Relaxed structures: GaAs0.3125Sb0.6875/In0.25Al0.75As on In0.25Ga0.75As(001)

Each layer is strained to the substrate's lattice, and an alloy is one quasirandom cell.

A superlattice of the two layers (Al17As33Ga24In7Sb15), relaxed in r2SCAN:
96
Lattice="8.1459 0 0 0 8.1459 0 0 0 35.7741" pbc="T T T"
Ga 8.109 4.097 0.746
Ga 4.107 4.066 0.843
Ga 4.028 0.004 0.919
Ga 0.034 8.12 0.865
Sb 2.002 4.084 2.336
As 2.008 8.12 2.345
Sb 6.145 4.096 2.428
Sb 6.128 8.13 2.477
Ga 1.95 1.945 3.813
Ga 2.025 6.183 3.9
Ga 6.226 2.065 4.001
Ga 6.113 6.087 4.081
As 0.069 2.043 5.398
Sb 4.033 2.042 5.385
As 0.048 6.107 5.401
As 4.02 6.096 5.396
Ga 0.023 0.001 6.769
Ga 0.099 4.079 6.845
Ga 4.064 8.05 6.843
Ga 3.964 4.158 6.918
As 2.016 4.093 8.393
Sb 6.12 4.088 8.415
Sb 2.023 8.138 8.405
Sb 6.134 8.132 8.382
Ga 2.031 2.14 9.88
Ga 2.019 6.017 9.897
Ga 6.11 2.011 9.998
Ga 6.126 6.136 10.019
Sb 4.027 2.02 11.547
Sb 4.029 6.126 11.547
Sb 0.041 2.03 11.564
Sb 0.046 6.115 11.558
Ga 0.001 4.089 13.13
Ga 4.071 4.072 13.106
Ga 3.941 0 13.215
Ga 0.129 8.126 13.197
Sb 2.046 4.086 14.706
Sb 6.1 4.097 14.691
Sb 6.121 8.129 14.677
As 2.021 8.123 14.765
Ga 1.978 1.965 16.208
Ga 6.191 2.041 16.236
Ga 6.087 6.112 16.323
Ga 2.056 6.166 16.294
As 0.006 2.117 17.663
As 8.138 6.036 17.667
Sb 4.087 2.015 17.751
As 4.082 6.132 17.769
Al 8.125 4.079 19.147
In 8.098 0.003 19.188
Al 4.093 4.169 19.246
Al 4.119 8.052 19.292
As 2.01 4.093 20.525
As 2.108 8.127 20.629
As 6.134 4.082 20.672
As 6.039 8.138 20.809
In 2.049 2.063 22.16
Al 6.097 2.063 22.159
In 2.021 6.084 22.2
Al 6.119 6.083 22.15
As 4.172 2.049 23.683
As 8.048 2.041 23.667
As 4.191 6.094 23.653
As 8.022 6.103 23.679
Al 4.116 4.086 25.047
Al 4.12 8.129 25.045
Al 8.097 4.078 25.062
Al 8.098 8.139 25.058
As 2.047 4.166 26.363
As 2.04 8.052 26.385
As 6.105 0.002 26.516
As 6.092 4.069 26.495
In 2.06 2.05 27.9
Al 6.092 2.05 27.894
Al 2.055 6.092 27.882
Al 6.095 6.094 27.889
As 8.135 6.007 29.245
As 8.033 2.136 29.342
As 4.091 6.104 29.328
As 4.193 2.038 29.423
Al 4.127 4.09 30.783
Al 8.084 4.096 30.787
Al 4.127 8.127 30.766
In 8.086 8.12 30.781
As 2.14 0.002 32.139
As 2.035 4.072 32.055
As 6.1 4.091 32.309
As 5.996 8.131 32.358
Al 6.086 2.031 33.736
In 2.051 2.059 33.704
In 2.073 6.088 33.694
Al 6.077 6.116 33.754
As 8.059 2.009 35.206
As 8.071 6.139 35.169
As 4.153 2.028 35.254
As 4.151 6.116 35.27
